Relaxed structures: BiAl0.25Y0.75O3/KTaO3 on LaScO3(001)

Each layer is strained to the substrate's lattice, and an alloy is one ordered cell. In a superlattice, the layers' middles were held while the interfaces relaxed.

Bulk BiAl0.25Y0.75O3, strained in its (001) plane, started from a⁻a⁻c⁺ tilts (BiAl0.25Y0.75O3), relaxed in r2SCAN:
{"group": "P-1", "cell": {"a": 5.733, "b": 5.733, "c": 8.406, "alpha": 90.18, "beta": 90.36, "gamma": 90.0}, "sites": [["Al", "1a", 0, 0, 0], ["Bi", "2i", 0.0323, 0.488, 0.7645], ["Bi", "2i", 0.4624, 0.9908, 0.2321], ["O", "2i", 0.0365, 0.1214, 0.2281], ["O", "2i", 0.1737, 0.6698, 0.4251], ["O", "2i", 0.1774, 0.7135, 0.0548], ["O", "2i", 0.2871, 0.1622, 0.952], ["O", "2i", 0.3216, 0.1744, 0.5761], ["O", "2i", 0.4653, 0.6336, 0.7525], ["Y", "1b", 0, 0, 0.5], ["Y", "1e", 0.5, 0.5, 0], ["Y", "1h", 0.5, 0.5, 0.5]]}

Bulk BiAl0.25Y0.75O3, strained in its (001) plane, started from a⁻a⁻c⁻ tilts (BiAl0.25Y0.75O3), relaxed in r2SCAN:
{"group": "P-1", "cell": {"a": 5.733, "b": 5.733, "c": 8.612, "alpha": 90.47, "beta": 91.82, "gamma": 90.0}, "sites": [["Al", "1a", 0, 0, 0], ["Bi", "2i", 0.0094, 0.5677, 0.7713], ["Bi", "2i", 0.4503, 0.9971, 0.2268], ["O", "2i", 0.0822, 0.9506, 0.7746], ["O", "2i", 0.1712, 0.3233, 0.4363], ["O", "2i", 0.2183, 0.2394, 0.0432], ["O", "2i", 0.2481, 0.7849, 0.0584], ["O", "2i", 0.3207, 0.8261, 0.4243], ["O", "2i", 0.3965, 0.5301, 0.7491], ["Y", "1b", 0, 0, 0.5], ["Y", "1e", 0.5, 0.5, 0], ["Y", "1h", 0.5, 0.5, 0.5]]}

A superlattice of the two layers (3 Al, 11 Bi, 13 K, 72 O, 13 Ta and 8 Y atoms), relaxed in r2SCAN:
120
Lattice="5.733 0 0 0 5.733 0 -0.0724 -0.1471 48.9088" pbc="T T T"
O 4.135 1.489 0.02
O 1.183 4.238 0.053
O 4.137 4.273 0.174
Bi 0.144 2.702 1.515
O 5.555 0.285 1.814
O 2.355 2.798 1.941
Bi 3.443 5.511 2.094
O 4.501 4.049 3.316
O 3.712 0.843 4.036
Y 2.839 2.826 4.171
Y 0.005 0 4.283
O 0.888 1.896 4.709
O 1.785 4.625 4.898
O 3.606 2.699 6.312
Bi 2.841 0.148 6.359
Bi 0.056 3.06 6.495
O 5.049 5.482 6.498
O 1.618 4.665 7.945
O 0.905 1.595 8.002
Y 2.84 2.813 8.406
Al 5.707 5.68 8.406
O 4.776 4.031 8.809
O 4.063 0.961 8.866
O 0.664 0.143 10.323
Bi 5.648 2.585 10.356
Bi 2.902 5.482 10.386
O 2.068 2.999 10.486
O 3.803 0.919 11.978
O 4.696 3.813 11.969
Y 2.827 2.786 12.608
Y 5.693 5.653 12.608
O 0.958 1.759 13.248
O 1.851 4.653 13.238
O 3.586 2.574 14.731
Bi 2.752 0.091 14.831
Bi 0.006 2.988 14.861
O 4.99 5.429 14.894
O 1.553 4.62 16.317
O 0.878 1.581 16.44
Al 5.62 5.575 16.729
Y 2.861 2.857 16.796
O 4.742 3.956 17.093
O 4.179 1.029 17.187
O 0.43 0.081 18.615
Bi 5.631 2.238 18.553
Bi 2.731 -0.039 18.846
O 2.183 2.229 18.819
O 3.98 0.969 20.303
O 1.971 4.699 20.695
Y 2.734 2.704 20.979
Y 0.013 5.567 20.951
O 4.701 3.686 21.222
O 0.892 1.728 21.597
Bi 5.462 2.907 23.034
K 2.805 5.609 23.136
O 3.139 2.607 23.249
O 5.692 5.257 23.257
O 1.418 1.202 25.113
O 4.316 1.183 25.194
Ta 2.823 2.759 25.184
O 1.444 4.045 25.157
Ta -0.035 5.636 25.174
O 4.271 4.069 25.266
O 2.851 2.605 27.148
O 0.043 5.507 27.146
K 2.807 5.554 27.149
K 5.67 2.691 27.155
O 4.286 1.224 29.103
O 1.411 1.254 29.125
Ta 2.707 2.677 29.11
O 1.419 4.09 29.111
O 4.279 4.121 29.095
Ta 5.577 5.546 29.104
O 2.84 2.692 31.074
K 5.646 2.698 31.082
O -0.036 5.553 31.073
K 2.782 5.563 31.083
O 1.361 1.286 33.036
O 4.227 1.286 33.036
Ta 2.794 2.719 33.036
O 1.361 4.153 33.036
O 4.227 4.153 33.036
Ta 5.661 5.586 33.036
O 2.794 2.719 35.02
K 5.661 2.719 35.02
K 2.794 5.586 35.02
O 5.661 5.586 35.02
O 1.361 1.286 37.004
O 4.227 1.286 37.004
Ta 2.794 2.719 37.004
O 1.361 4.153 37.004
O 4.227 4.153 37.004
Ta 5.661 5.586 37.004
O 2.794 2.719 38.988
K 5.661 2.72 38.988
K 2.794 5.586 38.988
O 5.66 5.586 38.988
O 1.317 1.279 40.975
O 4.177 1.304 40.977
Ta 2.881 2.721 40.951
O 4.177 4.138 40.982
O 1.317 4.164 40.98
Ta 0.018 5.589 41.004
K -0.062 2.722 42.957
O 2.714 2.714 42.956
K 2.807 5.591 42.961
O 5.597 5.598 42.966
Ta 2.833 2.727 44.888
O 4.134 4.14 44.931
O 1.278 4.168 44.942
O 1.278 1.281 44.974
O 4.13 1.309 44.96
Ta -0.026 5.587 45.019
K 5.601 2.727 46.863
O 2.691 2.782 46.921
K 2.776 5.583 46.944
O 5.549 5.552 46.949
O 1.157 1.329 48.824
Ta 2.723 2.691 48.824
Al -0.004 5.568 48.8
